Relaxed surfaces of Rb2NpF6 (Cmcm)

Miller indices refer to the conventional cell with roughly a = 6.9 Å, b = 12.0 Å, c = 7.6 Å. A slab's termination, or an adsorbate's site, needn't be the most stable one. Unless it was free, the lattice is the bulk crystal's, which may come from another functional.

A (111) slab (36 F, 6 Np and 12 Rb atoms), relaxed in r2SCAN with the first 22 atoms held:
54
Lattice="6.941 0 0 3.4627 9.6362 0 0 0 30.5665" pbc="T T F"
F 2.645 5.861 12.647
F 7.618 3.882 12.671
F 0.849 0.584 13.223
F 2.817 2.563 13.198
Rb 5.121 7.452 13.677
F 4.459 4.677 14.132
Np 2.224 4.524 14.324
Rb 5.314 1.943 14.545
F 7.618 6.278 14.582
F 7.304 9.095 14.633
F 9.856 8.71 15.117
F 7.52 3.626 15.45
F 3.131 3.241 15.933
Rb 1.658 0.757 16.022
F 2.817 6.058 15.985
Np 8.211 7.813 16.243
F 5.975 7.659 16.435
Rb 5.314 4.884 16.889
F 6.124 2.117 17.344
F 4.155 0.138 17.368
F 7.789 6.476 17.92
F 9.758 8.455 17.895
F 5.206 9.043 7.881
F 5.883 6.161 8.868
Rb 5.022 1.41 9.174
F 7.79 8.386 9.283
Np 5.655 8.129 9.711
Rb 8.573 5.591 9.803
F 7.183 3.127 9.927
F 0.482 0.226 10.226
F 2.875 3.041 10.47
F 3.85 7.187 10.545
F 2.873 0.284 11.086
Rb 5.071 4.541 11.386
F 6.582 7.041 11.416
Np 1.216 1.943 11.52
F 5.926 1.835 11.823
Rb 8.829 8.634 12.185
Rb 1.606 3.702 18.381
F 1.046 0.865 18.743
Np 5.756 0.757 19.047
F 3.853 5.295 19.15
Rb 5.364 7.796 19.18
F 4.099 2.416 19.481
F 6.585 5.149 20.02
F 7.561 9.296 20.097
F 6.49 2.474 20.34
F 10.193 9.21 20.64
Rb 8.804 6.746 20.764
Np 4.78 4.208 20.856
F 2.646 3.95 21.285
Rb 1.95 1.29 21.392
F 4.553 6.177 21.698
F 5.232 3.295 22.686

A (021) slab (36 F, 6 Np and 12 Rb atoms), relaxed in r2SCAN:
54
Lattice="6.9332 0 0 3.4666 9.6404 0 0 0 28.5075" pbc="T T F"
F 6.933 1.452 7.806
Rb 6.933 6.468 8.128
F 5.464 8.907 8.223
F 8.403 8.907 8.223
F 3.467 7.003 8.392
Rb 3.467 1.873 8.527
F 2.097 4.446 8.854
F 4.836 4.446 8.854
Np 3.467 9.331 9.018
Np 3.467 5.582 10.178
F 1.371 0.824 10.352
F 5.562 0.824 10.352
Rb 6.933 3.355 10.417
F 5.528 6.135 10.74
F 8.339 6.135 10.74
F 3.467 7.946 10.808
F 3.467 3.437 11.111
Rb 6.933 8.673 11.115
F 3.467 5.553 12.568
Rb 6.933 0.411 12.869
F 1.39 2.974 12.94
F 5.544 2.974 12.94
F 3.467 1.096 13.086
Rb 6.933 5.765 13.359
Np 3.467 3.417 13.457
F 5.606 8.293 13.633
F 8.26 8.293 13.633
F 2.139 4.572 14.875
F 4.794 4.572 14.875
Rb 3.467 7.1 15.148
Np 6.933 9.449 15.051
F 3.467 2.128 15.422
F 1.39 0.251 15.568
F 5.544 0.251 15.568
Rb 6.933 2.813 15.639
F 6.933 7.312 15.939
Rb 3.467 4.193 17.392
F 6.933 9.428 17.397
F 6.933 4.919 17.7
F 4.872 6.73 17.768
F 8.994 6.73 17.768
Rb 3.467 9.509 18.091
F 1.371 2.4 18.156
F 5.562 2.4 18.156
Np 6.933 7.283 18.33
Np 6.933 3.534 19.49
F 5.564 8.419 19.654
F 8.302 8.419 19.654
Rb 3.467 1.351 19.98
F 6.933 5.862 20.116
F 1.997 3.958 20.285
F 4.936 3.958 20.285
Rb 3.467 6.397 20.38
F 6.933 1.773 20.703

A (041) slab (48 F, 8 Np and 16 Rb atoms), relaxed in r2SCAN:
72
Lattice="6.9332 0 0 3.4666 16.2256 0 0 0 27.8023" pbc="T T F"
Rb 3.305 13.345 7.953
F 8.454 10.976 8.294
F 5.5 11.479 8.28
F 7.323 13.614 8.564
F 5.158 15.365 8.745
F 8.988 15.704 8.723
F 3.567 1.534 9.359
Rb 3.747 9.708 9.484
Np 7.06 11.718 9.788
Np 7.06 15.658 9.784
Rb 7.017 1.599 9.966
F 6.741 9.435 10.006
F 9.124 12.328 10.453
Rb 3.32 5.822 10.793
F 5.633 4.093 10.899
F 5.117 11.679 10.912
F 6.8 13.8 11.073
F 1.445 3.751 11.153
F 7.339 6.456 11.176
F 2.155 0.108 11.34
F 2.161 8.502 11.421
F 8.457 16.171 11.404
F 4.987 7.946 11.502
Rb 3.697 14.316 11.666
F 7.477 10.839 12.019
Rb 3.701 2.374 12.246
Np 7.009 8.582 12.175
Np 6.946 4.665 12.576
F 6.664 2.4 12.935
Rb 3.316 10.967 12.977
F 2.035 5.306 13.232
F 4.876 4.741 13.372
F 6.62 6.815 13.616
F 5.605 9.443 13.69
Rb 6.764 15.204 13.712
F 8.281 9.066 13.95
F 9.052 13.535 13.854
Rb 3.635 7.397 14.092
F 4.794 13.158 14.113
F 3.779 15.786 14.188
F 2.058 1.634 14.432
F 4.898 1.069 14.572
Rb 7.083 11.634 14.825
F 7.202 3.975 14.869
Np 6.92 1.71 15.228
Rb 3.232 4.001 15.558
Np 3.391 14.019 15.628
F 2.922 11.762 15.784
Rb 6.702 8.285 16.137
F 5.413 14.654 16.301
F 1.943 6.429 16.401
F 8.239 14.099 16.383
F 4.777 6.267 16.463
F 9.994 16.144 16.628
F 5.488 2.624 16.651
F 3.599 8.8 16.731
F 1.3 2.283 16.905
F 5.282 10.922 16.891
Rb 3.613 0.554 17.011
F 8.208 10.274 17.351
Rb 6.848 4.776 17.838
F 3.659 13.165 17.798
Np 3.34 6.943 18.02
Np 3.339 10.883 18.015
Rb 6.652 12.892 18.32
F 3.369 4.841 18.445
F 8.346 6.895 19.082
F 5.242 7.237 19.058
F 3.076 8.987 19.24
F 4.9 11.121 19.523
F 8.879 11.625 19.51
Rb 7.095 9.255 19.851

A (001) slab (24 F, 4 Np and 8 Rb atoms), relaxed in r2SCAN:
36
Lattice="6.9332 0 0 3.4666 6.0133 0 0 0 31.6733" pbc="T T F"
F 6.933 5.059 8.077
Rb 6.933 2.021 8.406
F 1.599 0.491 9.98
F 5.334 0.491 9.98
F 5.567 3.666 10.234
F 8.3 3.666 10.234
Np 6.933 5.376 10.194
F 3.467 1.226 11.78
Rb 3.467 4.05 12.029
Rb 6.933 1.856 12.113
F 6.933 4.764 12.424
F 4.864 5.841 13.933
F 9.002 5.841 13.933
Np 3.467 0.554 13.967
F 2.126 2.363 13.972
F 4.807 2.363 13.972
F 6.933 4.756 15.504
Rb 3.467 4.094 15.801
Rb 6.933 1.828 15.879
F 3.467 1.212 16.184
F 5.577 3.613 17.703
F 8.29 3.613 17.703
Np 6.933 5.369 17.72
F 1.416 0.192 17.778
F 5.517 0.192 17.778
F 3.467 1.244 19.269
Rb 3.467 4.162 19.555
Rb 6.933 1.903 19.68
F 6.933 4.782 19.881
Np 3.467 0.678 21.466
F 2.103 2.393 21.457
F 4.83 2.393 21.457
F 5.048 5.575 21.636
F 8.819 5.575 21.636
Rb 3.467 4.06 23.247
F 3.467 0.937 23.591

A (110) slab (24 F, 4 Np and 8 Rb atoms), relaxed in r2SCAN:
36
Lattice="6.941 0 0 0 7.5351 0 0 0 26.5723" pbc="T T F"
F 0.097 1.884 7.993
F 2.852 1.884 8.403
Rb 4.92 0.049 8.495
Rb 4.92 3.719 8.495
F 2.726 5.651 8.462
F 0.578 4.14 9.737
F 0.578 7.162 9.737
Np 1.228 1.884 9.868
F 5.936 1.884 10.353
F 4.465 5.651 10.394
Np 2.172 5.651 10.555
F 2.863 0.341 10.683
F 2.863 3.426 10.683
F 0.991 1.884 12.043
F 0.571 5.651 12.066
Rb 5.317 3.792 12.373
Rb 5.317 7.511 12.373
F 3.095 5.651 12.612
F 3.854 1.884 13.939
Rb 1.616 0.011 14.204
Rb 1.616 3.757 14.204
F 6.431 1.884 14.534
F 6.024 5.651 14.529
F 4.134 4.086 15.836
F 4.134 7.217 15.836
Np 4.734 1.884 15.984
F 2.491 1.884 16.197
F 1.067 5.651 16.249
Np 5.775 5.651 16.708
F 6.387 0.357 16.836
F 6.387 3.41 16.836
F 4.287 1.884 18.134
Rb 2.044 3.807 18.113
F 4.103 5.651 18.118
Rb 2.044 7.496 18.113
F 6.874 5.651 18.598

A (112) slab (48 F, 8 Np and 16 Rb atoms), relaxed in r2SCAN with the first 32 atoms held:
72
Lattice="6.941 0 0 -0.0156 14.1807 0 0 0 29.9181" pbc="T T F"
F 6.108 6.047 12.37
F 2.802 10.216 12.393
F 2.899 13.005 12.452
Rb 1.835 1.721 12.863
Rb 5.298 8.808 12.857
Np 1.255 11.786 13.217
F 5.96 11.577 13.348
F 0.981 4.438 13.379
Np 5.686 4.23 13.509
Rb 5.121 0.114 13.864
Rb 1.643 7.207 13.869
F 4.042 3.01 14.274
F 4.139 5.8 14.333
F 0.833 9.969 14.357
F 6.594 2.486 14.603
F 0.661 13.263 14.929
F 2.802 11.844 14.989
F 3.825 8.441 15.315
F 2.645 0.958 15.561
F 6.28 5.128 15.585
F 6.378 7.917 15.644
Rb 1.835 3.72 16.049
Rb 5.298 10.814 16.054
Np 4.733 6.697 16.409
F 2.497 6.489 16.54
F 4.444 13.53 16.57
Np 2.208 13.322 16.701
Rb 5.121 2.119 17.061
Rb 1.643 9.206 17.056
F 0.677 0.711 17.525
F 4.311 4.881 17.548
F 0.563 12.102 17.466
F 4.409 1.401 8.411
F 2.601 8.139 8.578
F 3.661 4.493 8.994
F 6.312 3.882 9.375
Rb 5.105 6.797 9.434
F 2.358 11.284 9.413
Rb 2.068 14.006 9.606
Np 4.537 2.797 10.017
F 4.452 9.536 10.24
F 2.381 2.435 10.309
Np 2.281 9.285 10.331
F 0.441 8.084 10.478
Rb 1.47 5.138 10.607
Rb 5.086 12.184 10.772
F 4.483 0.821 11.095
F 0.53 10.661 11.338
F 3.021 7.52 11.43
F 6.209 2.765 11.833
F 4.068 4.203 11.773
F 0.378 13.468 12
F 3.084 11.64 17.918
F 6.352 6.724 18.145
F 4.211 8.163 18.084
F 0.456 3.406 18.488
F 2.948 0.266 18.58
F 5.937 10.107 18.824
Rb 5.317 12.924 19.146
Rb 2.008 5.788 19.311
F 3.037 2.842 19.438
Np 1.197 1.642 19.587
F 1.097 8.492 19.61
F 5.967 1.391 19.679
Np 5.882 8.13 19.901
Rb 1.394 11.102 20.311
Rb 5.314 4.13 20.483
F 4.108 7.042 20.54
F 1.105 13.823 20.506
F 6.758 6.434 20.925
F 0.877 2.788 21.339
F 6.009 9.525 21.508

A (010) slab (24 F, 4 Np and 8 Rb atoms), relaxed in r2SCAN:
36
Lattice="6.9332 0 0 0 7.5351 0 0 0 26.6421" pbc="T T F"
F 1.429 5.651 7.977
F 5.504 5.651 7.977
Rb 3.467 3.848 8.596
Rb 3.467 7.454 8.596
F 0 0.367 9.047
F 0 3.4 9.047
Np 0 5.651 9.649
F 2.087 1.884 10.082
F 4.846 1.884 10.082
F 2.062 5.651 10.485
F 4.871 5.651 10.485
Np 0 1.884 10.803
F 0 4.11 11.492
F 0 7.193 11.492
Rb 3.467 3.782 12.285
Rb 3.467 7.521 12.285
F 1.339 1.884 12.62
F 5.594 1.884 12.62
F 2.128 5.651 14.022
F 4.805 5.651 14.022
Rb 0 0.014 14.357
Rb 0 3.753 14.357
F 3.467 0.342 15.15
F 3.467 3.426 15.15
Np 3.467 5.651 15.839
F 1.405 1.884 16.158
F 5.528 1.884 16.158
F 1.38 5.651 16.56
F 5.554 5.651 16.56
Np 3.467 1.884 16.993
F 3.467 4.135 17.596
F 3.467 7.168 17.596
Rb 0 0.081 18.046
Rb 0 3.687 18.046
F 2.038 1.884 18.665
F 4.896 1.884 18.665

A (011) slab (48 F, 8 Np and 16 Rb atoms), relaxed in r2SCAN:
72
Lattice="6.9332 0 0 0 14.1922 0 0 0 30.5785" pbc="T T F"
F 0 1.337 9.027
F 3.467 8.865 9.083
F 1.328 12.314 9.281
F 5.605 12.314 9.281
Rb 0 9.782 9.679
Rb 3.467 2.314 10.037
Np 0 13.751 10.235
F 1.478 7.02 10.338
F 5.455 7.02 10.338
F 2.01 0.203 10.893
F 4.923 0.203 10.893
Np 3.467 7.752 10.879
Rb 3.467 11.836 10.974
Rb 0 4.765 11.123
F 3.467 5.281 11.136
F 2.102 9.285 11.712
F 4.831 9.285 11.712
F 0 12.038 11.78
F 2.121 3.172 12.396
F 4.812 3.172 12.396
F 0 0.331 12.575
F 3.467 7.06 13.064
Rb 0 7.885 13.08
Rb 3.467 0.642 13.279
Np 3.467 4.7 13.366
F 1.399 5.33 13.707
F 5.534 5.33 13.707
F 2.078 12.183 13.66
F 4.855 12.183 13.66
Np 0 12.767 14.01
Rb 0 2.545 14.325
Rb 3.467 9.77 14.259
F 0 10.444 14.31
F 3.467 2.97 14.944
F 1.33 0.095 15.05
F 5.603 0.095 15.05
F 1.33 8.287 15.528
F 5.603 8.287 15.528
F 3.467 5.411 15.634
Rb 0 5.837 16.253
F 0 12.129 16.268
Rb 3.467 12.804 16.319
Np 0 9.807 16.568
F 1.399 3.051 16.872
F 5.534 3.051 16.872
F 2.078 10.391 16.918
F 4.855 10.391 16.918
Np 3.467 3.682 17.212
Rb 3.467 7.74 17.299
Rb 0 0.497 17.499
F 3.467 1.322 17.514
F 0 8.051 18.003
F 2.121 5.209 18.182
F 4.812 5.209 18.182
F 0 10.536 18.799
F 2.102 13.289 18.866
F 4.831 13.289 18.866
F 3.467 3.1 19.442
Rb 0 3.617 19.455
Rb 3.467 10.738 19.604
Np 3.467 0.63 19.699
F 2.01 8.179 19.685
F 4.923 8.179 19.685
F 1.478 1.362 20.24
F 5.455 1.362 20.24
Np 0 8.823 20.343
Rb 3.467 6.068 20.541
Rb 0 12.791 20.899
F 1.328 10.26 21.298
F 5.605 10.26 21.298
F 3.467 13.709 21.495
F 0 7.044 21.551

A (011) slab (48 F, 8 Np and 16 Rb atoms), relaxed in r2SCAN:
72
Lattice="6.9332 0 0 0 14.1922 0 0 0 27.9887" pbc="T T F"
F 3.467 12.827 7.764
F 1.302 2.206 7.998
F 5.632 2.206 7.998
F 0 5.704 8.177
Rb 0 13.867 8.402
Rb 3.467 6.414 8.743
Np 0 3.669 8.993
F 1.487 10.967 9.047
F 5.446 10.967 9.047
F 2.051 4.256 9.529
F 4.882 4.256 9.529
Rb 3.467 1.663 9.623
Np 3.467 11.724 9.568
Rb 0 8.634 9.754
F 3.467 9.246 9.851
F 2.102 13.27 10.386
F 4.832 13.27 10.386
F 0 1.873 10.478
F 2.124 7.155 11.133
F 4.81 7.155 11.133
F 0 4.352 11.248
F 3.467 11.051 11.762
Rb 0 11.834 11.754
Rb 3.467 4.654 11.955
Np 3.467 8.694 12.087
F 2.077 1.988 12.341
F 4.856 1.988 12.341
F 1.398 9.316 12.431
F 5.535 9.316 12.431
Np 0 2.556 12.709
Rb 3.467 13.76 12.935
F 0 0.244 12.997
Rb 0 6.562 13.032
F 1.328 4.088 13.728
F 5.605 4.088 13.728
F 3.467 6.957 13.667
F 1.33 12.279 14.221
F 5.603 12.279 14.221
F 3.467 9.403 14.351
F 0 1.934 14.954
Rb 3.467 2.613 15.008
Rb 0 9.819 14.962
Np 0 13.791 15.258
F 2.074 0.199 15.608
F 4.859 0.199 15.608
F 1.396 7.034 15.588
F 5.537 7.034 15.588
Np 3.467 7.665 15.929
Rb 3.467 11.729 15.996
Rb 0 4.511 16.163
F 3.467 5.303 16.239
F 0 12.04 16.695
F 2.119 9.198 16.893
F 4.814 9.198 16.893
F 0 0.329 17.493
F 2.068 3.13 17.545
F 4.866 3.13 17.545
F 3.467 7.084 18.139
Rb 0 7.604 18.185
Rb 3.467 0.547 18.319
Np 3.467 4.597 18.418
F 2.012 12.167 18.379
F 4.922 12.167 18.379
Np 0 12.804 19.035
F 1.542 5.415 19.054
F 5.392 5.415 19.054
Rb 3.467 10.047 19.239
Rb 0 2.557 19.604
F 1.326 0.049 19.996
F 5.607 0.049 19.996
F 3.467 3.293 20.087
F 0 11.028 20.244

A (131) slab (48 F, 8 Np and 16 Rb atoms), relaxed in r2SCAN with the first 28 atoms held:
72
Lattice="10.2395 0 0 3.1978 9.7329 0 0 0 29.0584" pbc="T T F"
F 8.909 9.376 12.201
F 9.229 5.832 12.487
Np 7.357 1.256 12.598
F 1.29 2.309 12.923
Rb 4.051 9.156 12.869
F 5.956 2.889 12.983
Rb 6.393 5.775 13.037
Np 10.129 3.942 13.308
F 11.455 9.099 13.42
F 11.774 5.555 13.705
F 9.001 2.023 14.072
F 4.063 4.507 14.254
Rb 3.621 1.426 14.443
F 6.335 8.305 14.43
F 6.456 0.905 14.629
Rb 9.17 7.784 14.616
F 8.728 4.703 14.804
F 3.79 7.187 14.987
F 11.257 3.654 15.354
F 1.336 0.111 15.639
Np 2.662 5.268 15.75
Rb 6.398 3.435 16.021
F 6.835 6.321 16.075
F 11.501 6.901 16.135
Rb 8.741 0.054 16.189
Np 5.435 7.954 16.461
F 3.562 3.378 16.572
F 7.08 9.567 16.857
F 6.092 6.117 7.809
Rb 5.353 3.294 8.03
F 5.443 0.497 8.102
F 6.082 8.899 8.816
F 3.512 5.427 8.982
F 3.626 1.902 9.511
F 3.515 8.406 9.508
Np 5.045 6.842 9.563
Rb 0.948 1.382 9.846
F 9.292 8.034 9.794
Rb 8.641 5.375 9.874
Np 7.845 9.684 10.003
F 5.927 4.927 10.295
F 6.246 1.539 10.554
F 6.833 7.486 10.784
F 8.974 0.643 11.247
F 10.975 4.273 11.221
Rb 11.546 7.313 11.216
F 3.09 0.354 11.556
Rb 3.548 3.791 11.552
F 4.121 6.646 11.566
F 8.422 3.264 11.879
F 4.369 5.945 17.179
F 8.67 2.564 17.492
Rb 9.243 5.418 17.506
F 9.702 8.856 17.502
Rb 1.245 1.897 17.842
F 1.816 4.937 17.837
F 3.816 8.567 17.811
F 5.958 1.724 18.276
F 6.545 7.672 18.505
F 6.864 4.283 18.765
Np 8.144 9.259 19.055
Rb 4.149 3.834 19.184
Rb 11.843 7.828 19.212
F 3.499 1.175 19.265
F 9.276 0.803 19.55
Np 7.747 2.368 19.496
F 9.165 7.307 19.546
F 9.281 3.782 20.075
F 6.71 0.311 20.242
Rb 7.44 5.915 21.029
F 7.349 8.712 20.957
F 6.703 3.092 21.251

A (113) slab (60 F, 10 Np and 20 Rb atoms), relaxed in r2SCAN with the first 50 atoms held:
90
Lattice="6.941 0 0 3.4471 19.5317 0 0 0 30.9284" pbc="T T F"
F 3.116 5.706 12.309
Rb 5.105 10.483 12.356
Np 4.717 15.107 12.462
F 7.602 9.018 12.585
F 9.423 14.88 12.556
Rb 5.283 19.225 12.784
F 6.108 4.042 13.005
F 4.296 13.128 13.289
Rb 8.568 17.476 13.509
F 0.981 2.29 13.737
F 2.802 8.151 13.709
Np 5.686 2.063 13.832
Rb 5.298 6.687 13.937
F 7.288 11.464 13.985
F 2.899 10.893 14.223
F 6.264 14.875 14.219
F 4.042 0.735 14.388
F 4.124 16.285 14.392
F 6.594 0.164 14.626
Rb 1.643 4.941 14.674
Np 8.196 9.565 14.779
F 4.139 3.477 14.902
F 5.96 9.338 14.874
Rb 8.761 13.684 15.102
F 6.092 18.032 15.322
F 7.774 7.586 15.606
Rb 5.105 11.934 15.827
F 6.28 2.609 16.027
Np 5.671 16.053 16.15
F 7.907 16.28 16.055
Rb 1.835 1.145 16.255
F 3.825 5.922 16.302
F 6.378 5.352 16.541
F 2.802 9.333 16.537
F 7.602 10.743 16.709
F 4.026 14.725 16.705
F 6.578 14.154 16.944
Rb 8.568 18.931 16.991
Np 4.733 4.023 17.096
F 2.497 3.797 17.191
F 4.124 17.467 17.219
Rb 5.298 8.142 17.419
F 2.63 12.49 17.639
F 4.311 2.045 17.924
Rb 1.643 6.393 18.144
F 6.264 16.6 18.344
F 4.444 10.738 18.372
Np 2.208 10.511 18.467
F 0.363 0.381 18.619
Rb 8.761 15.135 18.572
F 8.348 19.372 8.628
F 3.627 3.054 9.343
F 2.686 6.788 9.588
F 6.228 2.613 9.769
Rb 8.61 16.842 9.831
Np 4.542 1.272 10.187
Rb 5.149 5.218 10.266
F 2.435 0.858 10.38
F 4.46 13.92 10.693
F 2.582 9.765 10.89
Rb 1.482 3.406 11.127
F 7.873 18.849 11.356
F 7.452 6.481 11.528
Np 2.379 7.631 11.498
F 4.545 7.896 11.51
F 3.997 16.953 11.561
Rb 8.935 12.298 11.698
F 6.665 15.67 11.658
F 6.307 1.065 11.899
F 4.072 2.397 12.122
F 6.348 3.69 18.807
F 4.112 5.021 19.03
Rb 4.931 13.32 19.23
F 7.201 9.947 19.27
F 2.929 8.665 19.367
F 9.321 17.722 19.418
Np 4.547 17.987 19.431
F 6.415 19.136 19.4
F 5.993 6.768 19.572
Rb 1.996 2.681 19.801
F 4.343 15.853 20.038
F 2.465 11.698 20.236
F 1.043 5.228 20.548
Rb 5.27 0.868 20.663
Np 5.878 4.814 20.741
Rb 5.257 8.776 21.097
F 4.191 3.474 21.161
F 4.24 18.83 21.34
F 6.792 3.032 21.585
F 5.519 6.246 22.3
